Relaxed structures: TaAgAl

In TaAgAl, every Ag atom was replaced by Ni, Ru, Ir or Pt. Each began in the structure of TaAgAl, and the atoms and the lattice relaxed within its symmetry.

TaAgAl (Imma), relaxed in optPBE-vdW (VASP):
{"group": "Imma", "cell": {"a": 5.246, "b": 5.274, "c": 7.235}, "sites": [["Ag", "4d", 0.25, 0.25, 0.75], ["Al", "4a", 0, 0, 0], ["Ta", "4e", 0, 0.25, 0.3677]]}

TaAgAl (Imma), relaxed in r2SCAN+rVV10 (our DFT code):
{"group": "Imma", "cell": {"a": 5.185, "b": 5.208, "c": 7.169}, "sites": [["Ag", "4d", 0.25, 0.25, 0.75], ["Al", "4a", 0, 0, 0], ["Ta", "4e", 0, 0.25, 0.3693]]}

TaNiAl (Imma), relaxed in PBEsol (our DFT code):
{"group": "Imma", "cell": {"a": 4.836, "b": 4.977, "c": 6.82}, "sites": [["Al", "4a", 0, 0, 0], ["Ni", "4d", 0.25, 0.25, 0.75], ["Ta", "4e", 0, 0.25, 0.3733]]}

TaNiAl (Imma), relaxed in optPBE-vdW (VASP):
{"group": "Imma", "cell": {"a": 4.894, "b": 5.043, "c": 6.901}, "sites": [["Al", "4a", 0, 0, 0], ["Ni", "4d", 0.25, 0.25, 0.75], ["Ta", "4e", 0, 0.25, 0.3727]]}

TaNiAl (Imma), relaxed in r2SCAN+rVV10 (our DFT code):
{"group": "Imma", "cell": {"a": 4.841, "b": 4.979, "c": 6.832}, "sites": [["Al", "4a", 0, 0, 0], ["Ni", "4d", 0.25, 0.25, 0.75], ["Ta", "4e", 0, 0.25, 0.3739]]}

TaNiAl (Imma), relaxed in HSE06 (our DFT code):
{"group": "Imma", "cell": {"a": 4.847, "b": 4.998, "c": 6.846}, "sites": [["Al", "4a", 0, 0, 0], ["Ni", "4d", 0.25, 0.25, 0.75], ["Ta", "4e", 0, 0.25, 0.3737]]}

TaNiAl (Imma), relaxed in HSEsol (our DFT code):
{"group": "Imma", "cell": {"a": 4.813, "b": 4.964, "c": 6.796}, "sites": [["Al", "4a", 0, 0, 0], ["Ni", "4d", 0.25, 0.25, 0.75], ["Ta", "4e", 0, 0.25, 0.3738]]}

TaRuAl (Imma), unstable to distortion according to a learned potential, relaxed in PBEsol (our DFT code):
{"group": "Imma", "cell": {"a": 5.044, "b": 5.151, "c": 6.932}, "sites": [["Al", "4d", 0.25, 0.25, 0.75], ["Ru", "4b", 0, 0, 0.5], ["Ta", "4e", 0, 0.25, 0.129]]}

TaRuAl (Imma), unstable to distortion according to a learned potential, relaxed in optPBE-vdW (VASP):
{"group": "Imma", "cell": {"a": 5.095, "b": 5.237, "c": 6.98}, "sites": [["Al", "4d", 0.25, 0.25, 0.75], ["Ru", "4b", 0, 0, 0.5], ["Ta", "4e", 0, 0.25, 0.1294]]}

TaRuAl (Imma), unstable to distortion according to a learned potential, relaxed in r2SCAN+rVV10 (our DFT code):
{"group": "Imma", "cell": {"a": 5.06, "b": 5.15, "c": 6.95}, "sites": [["Al", "4d", 0.25, 0.25, 0.75], ["Ru", "4b", 0, 0, 0.5], ["Ta", "4e", 0, 0.25, 0.1287]]}

TaRuAl (Imma), unstable to distortion according to a learned potential, relaxed in HSE06 (our DFT code):
{"group": "Imma", "cell": {"a": 5.108, "b": 5.165, "c": 6.873}, "sites": [["Al", "4d", 0.25, 0.25, 0.75], ["Ru", "4b", 0, 0, 0.5], ["Ta", "4e", 0, 0.25, 0.1356]]}

TaRuAl (Imma), unstable to distortion according to a learned potential, relaxed in HSEsol (our DFT code):
{"group": "Imma", "cell": {"a": 5.073, "b": 5.134, "c": 6.839}, "sites": [["Al", "4d", 0.25, 0.25, 0.75], ["Ru", "4b", 0, 0, 0.5], ["Ta", "4e", 0, 0.25, 0.1352]]}

TaIrAl (Imma), relaxed in PBEsol (our DFT code):
{"group": "Imma", "cell": {"a": 4.974, "b": 5.257, "c": 6.944}, "sites": [["Al", "4d", 0.25, 0.25, 0.75], ["Ir", "4b", 0, 0, 0.5], ["Ta", "4e", 0, 0.25, 0.1226]]}

TaIrAl (Imma), relaxed in optPBE-vdW (VASP):
{"group": "Imma", "cell": {"a": 5.029, "b": 5.331, "c": 7.011}, "sites": [["Al", "4d", 0.25, 0.25, 0.75], ["Ir", "4b", 0, 0, 0.5], ["Ta", "4e", 0, 0.25, 0.1215]]}

TaIrAl (Imma), relaxed in r2SCAN+rVV10 (our DFT code):
{"group": "Imma", "cell": {"a": 4.98, "b": 5.265, "c": 6.949}, "sites": [["Al", "4d", 0.25, 0.25, 0.75], ["Ir", "4b", 0, 0, 0.5], ["Ta", "4e", 0, 0.25, 0.1224]]}

TaIrAl (Imma), relaxed in HSE06 (our DFT code):
{"group": "Imma", "cell": {"a": 4.975, "b": 5.272, "c": 6.95}, "sites": [["Al", "4d", 0.25, 0.25, 0.75], ["Ir", "4b", 0, 0, 0.5], ["Ta", "4e", 0, 0.25, 0.1221]]}

TaIrAl (Imma), relaxed in HSEsol (our DFT code):
{"group": "Imma", "cell": {"a": 4.947, "b": 5.243, "c": 6.912}, "sites": [["Al", "4d", 0.25, 0.25, 0.75], ["Ir", "4b", 0, 0, 0.5], ["Ta", "4e", 0, 0.25, 0.1223]]}

TaPtAl (Imma), relaxed in PBEsol (our DFT code):
{"group": "Imma", "cell": {"a": 5.059, "b": 5.185, "c": 7.028}, "sites": [["Al", "4d", 0.25, 0.25, 0.75], ["Pt", "4b", 0, 0, 0.5], ["Ta", "4e", 0, 0.25, 0.1219]]}

TaPtAl (Imma), relaxed in optPBE-vdW (VASP):
{"group": "Imma", "cell": {"a": 5.124, "b": 5.254, "c": 7.1}, "sites": [["Al", "4d", 0.25, 0.25, 0.75], ["Pt", "4b", 0, 0, 0.5], ["Ta", "4e", 0, 0.25, 0.1209]]}

TaPtAl (Imma), relaxed in r2SCAN+rVV10 (our DFT code):
{"group": "Imma", "cell": {"a": 5.068, "b": 5.19, "c": 7.036}, "sites": [["Al", "4d", 0.25, 0.25, 0.75], ["Pt", "4b", 0, 0, 0.5], ["Ta", "4e", 0, 0.25, 0.1221]]}

TaPtAl (Imma), relaxed in HSE06 (our DFT code):
{"group": "Imma", "cell": {"a": 5.071, "b": 5.188, "c": 7.048}, "sites": [["Al", "4d", 0.25, 0.25, 0.75], ["Pt", "4b", 0, 0, 0.5], ["Ta", "4e", 0, 0.25, 0.122]]}

TaPtAl (Imma), relaxed in HSEsol (our DFT code):
{"group": "Imma", "cell": {"a": 5.04, "b": 5.159, "c": 7.008}, "sites": [["Al", "4d", 0.25, 0.25, 0.75], ["Pt", "4b", 0, 0, 0.5], ["Ta", "4e", 0, 0.25, 0.1221]]}

TaNiAl (Imma), held on the lattice of TaAgAl, relaxed in r2SCAN (our DFT code):
{"group": "Imma", "cell": {"a": 5.195, "b": 5.225, "c": 7.187}, "sites": [["Al", "4a", 0, 0, 0], ["Ni", "4d", 0.25, 0.25, 0.75], ["Ta", "4e", 0, 0.25, 0.3734]]}

TaNiAl (Imma), held on the lattice of TaAgAl, relaxed in PBEsol (our DFT code):
{"group": "Imma", "cell": {"a": 5.18, "b": 5.194, "c": 7.145}, "sites": [["Al", "4a", 0, 0, 0], ["Ni", "4d", 0.25, 0.25, 0.75], ["Ta", "4e", 0, 0.25, 0.3727]]}

TaNiAl (Imma), held on the lattice of TaAgAl, relaxed in optPBE-vdW (VASP):
{"group": "Imma", "cell": {"a": 5.245, "b": 5.274, "c": 7.235}, "sites": [["Al", "4a", 0, 0, 0], ["Ni", "4d", 0.25, 0.25, 0.75], ["Ta", "4e", 0, 0.25, 0.3714]]}

TaNiAl (Imma), held on the lattice of TaAgAl, relaxed in r2SCAN+rVV10 (our DFT code):
{"group": "Imma", "cell": {"a": 5.185, "b": 5.208, "c": 7.169}, "sites": [["Al", "4a", 0, 0, 0], ["Ni", "4d", 0.25, 0.25, 0.75], ["Ta", "4e", 0, 0.25, 0.3737]]}

TaNiAl (Imma), held on the lattice of TaAgAl, relaxed in HSE06 (our DFT code):
{"group": "Imma", "cell": {"a": 5.195, "b": 5.241, "c": 7.186}, "sites": [["Al", "4a", 0, 0, 0], ["Ni", "4d", 0.25, 0.25, 0.75], ["Ta", "4e", 0, 0.25, 0.3728]]}

TaNiAl (Imma), held on the lattice of TaAgAl, relaxed in HSEsol (our DFT code):
{"group": "Imma", "cell": {"a": 5.162, "b": 5.196, "c": 7.132}, "sites": [["Al", "4a", 0, 0, 0], ["Ni", "4d", 0.25, 0.25, 0.75], ["Ta", "4e", 0, 0.25, 0.3731]]}
